Relaxed crystal structures

Os2HfSi (Fm-3m), relaxed in r2SCAN:
{"group": "Fm-3m", "cell": {"a": 6.191}, "sites": [["Hf", "4a", 0, 0, 0], ["Si", "4b", 0.5, 0.5, 0.5], ["Os", "8c", 0.25, 0.25, 0.25]]}

HfPtSi (F-43m), relaxed in r2SCAN:
{"group": "F-43m", "cell": {"a": 6.072}, "sites": [["Hf", "4a", 0, 0, 0], ["Si", "4b", 0.5, 0.5, 0.5], ["Pt", "4c", 0.25, 0.25, 0.25]]}

HfNiSi (F-43m), relaxed in r2SCAN:
{"group": "F-43m", "cell": {"a": 5.753}, "sites": [["Hf", "4a", 0, 0, 0], ["Si", "4b", 0.5, 0.5, 0.5], ["Ni", "4c", 0.25, 0.25, 0.25]]}

HfWCo2Si2 (P-4m2), relaxed in r2SCAN:
{"group": "P-4m2", "cell": {"a": 3.97, "c": 5.605}, "sites": [["Hf", "1a", 0, 0, 0], ["W", "1c", 0.5, 0.5, 0.5], ["Si", "1b", 0.5, 0.5, 0], ["Si", "1d", 0, 0, 0.5], ["Co", "2g", 0, 0.5, 0.2681]]}

HfCoAs (F-43m), relaxed in r2SCAN:
{"group": "F-43m", "cell": {"a": 5.769}, "sites": [["Hf", "4a", 0, 0, 0], ["As", "4b", 0.5, 0.5, 0.5], ["Co", "4c", 0.25, 0.25, 0.25]]}

HfTaCoNiSi2 (R3m), relaxed in r2SCAN:
{"group": "R3m", "cell": {"a": 4.003, "c": 19.709}, "sites": [["Hf", "3a", 0, 0, 0], ["Co", "3a", 0, 0, 0.1262], ["Si", "3a", 0, 0, 0.2465], ["Ta", "3a", 0, 0, 0.4981], ["Ni", "3a", 0, 0, 0.6214], ["Si", "3a", 0, 0, 0.7518]]}

HfNiSi (P-62m), relaxed in r2SCAN:
{"group": "P-62m", "cell": {"a": 6.296, "c": 3.791}, "sites": [["Hf", "3g", 0.5784, 0, 0.5], ["Ni", "3f", 0.2465, 0, 0], ["Si", "2c", "1/3", "2/3", 0], ["Si", "1b", 0, 0, 0.5]]}
